Relaxed structures: Fm-3m ZrN(100) on I4/mmm MoSi2(110)

5 cells of ZrN(100) on 3 of MoSi2(110), with [001] along [1-10]; the film is strained by +2.4% and −1.3% in the plane and +0.1% along its normal. The learned potential PET-MAD placed the film on the substrate, for up to three pairs of terminations. DFT then relaxed up to 6 Å on each side of the interface, with the rest of the substrate held and the rest of the film rigid, and the same atoms of each slab alone.

The interface (18 Mo, 30 N, 36 Si and 30 Zr atoms), relaxed in r2SCAN+rVV10:
114
Lattice="2.2647 3.9146 0 -11.2823 3.9146 0 0 0 38.4" pbc="T T F"
Si -1.107 0.65 6.506
Si -5.655 3.279 6.509
Si -1.139 3.279 6.509
Si -7.873 4.564 6.506
Si -3.358 4.564 6.506
Si -7.906 7.193 6.509
Mo -3.379 1.962 6.591
Mo -10.146 5.877 6.591
Mo -5.63 5.877 6.591
Si -2.265 1.311 8.735
Si -4.5 2.605 8.736
Si 0.015 2.605 8.736
Si -9.031 5.226 8.735
Si -4.516 5.226 8.735
Si -6.751 6.52 8.736
Mo 0.001 0.001 8.777
Mo -6.765 3.915 8.777
Mo -2.25 3.915 8.777
Si -1.117 0.646 11.002
Mo -3.383 1.957 11.002
Mo 1.132 1.957 11.002
Si -5.649 3.268 11.002
Si -1.134 3.268 11.002
Si -7.884 4.561 11.002
Si -3.368 4.561 11.002
Mo -5.634 5.872 11.002
Si -7.9 7.183 11.002
Si -4.503 2.605 13.246
Si -9.03 5.225 13.245
Mo 0.001 0.003 13.268
Si -2.263 1.315 13.256
Si 0.017 2.608 13.255
Mo -6.771 3.907 13.257
Mo -2.249 3.917 13.268
Si -4.518 5.22 13.263
Si -6.756 6.514 13.263
Si -1.091 0.65 15.519
Mo -3.374 1.963 15.514
Mo 1.132 1.968 15.516
Si -5.648 3.242 15.512
Si -1.145 3.292 15.518
Si -7.907 4.55 15.512
Mo -5.65 5.845 15.506
Si -3.372 4.566 15.571
Si -7.894 7.182 15.57
Mo -6.795 3.865 17.63
Si -2.231 1.369 17.66
Si 0.047 2.665 17.659
Mo 0.012 0.077 17.816
Si -4.497 2.645 17.824
Mo -2.192 3.963 17.812
Si -4.585 5.184 17.794
Si -8.998 5.251 17.821
Si -6.753 6.439 17.794
Zr -2.629 2.025 20.306
Zr 0.816 2.643 20.308
Zr -9.569 3.525 20.312
Zr -3.442 5.206 20.31
N -0.403 0.709 20.418
N -1.435 3.918 20.421
Zr -6.496 4.38 20.392
N -4.521 3.199 20.602
N -8.507 5.504 20.603
N -5.395 6.284 20.689
N -2.474 1.961 22.64
N 0.684 2.748 22.637
Zr -0.453 0.787 22.7
N -9.694 3.547 22.695
Zr -1.342 3.916 22.699
N -6.525 4.33 22.732
N -3.36 5.107 22.693
Zr -4.484 3.143 22.777
Zr -8.57 5.507 22.777
Zr -5.39 6.295 22.797
N -0.439 0.801 25.042
Zr -2.469 1.976 25.042
Zr 0.693 2.758 25.042
N -4.499 3.15 25.042
Zr -9.691 3.541 25.042
N -1.337 3.933 25.042
Zr -6.529 4.324 25.042
Zr -3.367 5.107 25.042
N -8.559 5.499 25.042
N -5.397 6.282 25.042
Zr -0.439 0.801 27.334
N -2.469 1.976 27.334
N 0.693 2.758 27.334
Zr -4.499 3.15 27.334
N -9.691 3.541 27.334
Zr -1.337 3.933 27.334
N -6.529 4.324 27.334
N -3.367 5.107 27.334
Zr -8.559 5.499 27.334
Zr -5.397 6.282 27.334
N -0.438 0.801 29.639
Zr -2.47 1.974 29.607
Zr 0.693 2.757 29.607
N -4.498 3.15 29.639
Zr -9.692 3.54 29.607
N -1.336 3.933 29.639
Zr -6.529 4.323 29.607
Zr -3.367 5.106 29.607
N -8.558 5.498 29.639
N -5.396 6.281 29.639
Zr -0.438 0.802 31.786
Zr -4.497 3.151 31.786
Zr -1.335 3.934 31.786
Zr -8.558 5.5 31.786
Zr -5.395 6.283 31.786
N -2.466 1.977 31.986
N 0.697 2.76 31.986
N -9.688 3.543 31.986
N -6.526 4.326 31.986
N -3.363 5.109 31.986

The strained slab of Fm-3m ZrN(100) alone (30 N and 30 Zr atoms), relaxed in r2SCAN+rVV10:
60
Lattice="2.2647 3.9146 0 -11.2823 3.9146 0 0 0 25.6" pbc="T T F"
N -0.456 0.77 7.04
N -4.516 3.118 7.04
N -1.354 3.901 7.04
N -8.576 5.467 7.04
N -5.413 6.25 7.04
Zr -2.486 1.944 7.205
Zr 0.676 2.727 7.205
Zr -9.709 3.51 7.205
Zr -6.546 4.293 7.205
Zr -3.384 5.075 7.205
Zr -0.456 0.77 9.398
N -2.486 1.944 9.358
N 0.676 2.727 9.358
Zr -4.516 3.118 9.398
N -9.709 3.51 9.357
Zr -1.354 3.901 9.398
N -6.546 4.293 9.358
N -3.384 5.076 9.358
Zr -8.576 5.467 9.398
Zr -5.414 6.25 9.398
N -0.456 0.769 11.655
Zr -2.486 1.944 11.655
Zr 0.676 2.726 11.655
N -4.516 3.118 11.655
Zr -9.709 3.509 11.655
N -1.354 3.901 11.655
Zr -6.546 4.292 11.655
Zr -3.384 5.075 11.655
N -8.576 5.467 11.655
N -5.414 6.25 11.655
Zr -0.456 0.769 13.946
N -2.486 1.944 13.946
N 0.676 2.726 13.946
Zr -4.516 3.118 13.946
N -9.709 3.509 13.946
Zr -1.354 3.901 13.946
N -6.546 4.292 13.946
N -3.384 5.075 13.946
Zr -8.576 5.467 13.946
Zr -5.414 6.25 13.946
Zr -2.487 1.942 16.219
Zr 0.675 2.725 16.219
Zr -9.709 3.508 16.219
Zr -6.547 4.291 16.219
Zr -3.385 5.074 16.219
N -0.456 0.769 16.251
N -4.516 3.118 16.251
N -1.353 3.901 16.251
N -8.575 5.467 16.251
N -5.413 6.249 16.251
Zr -0.455 0.77 18.398
Zr -4.515 3.119 18.398
Zr -1.353 3.902 18.398
Zr -8.575 5.468 18.398
Zr -5.413 6.251 18.398
N -2.483 1.945 18.598
N 0.679 2.728 18.598
N -9.705 3.511 18.598
N -6.543 4.294 18.598
N -3.381 5.077 18.598
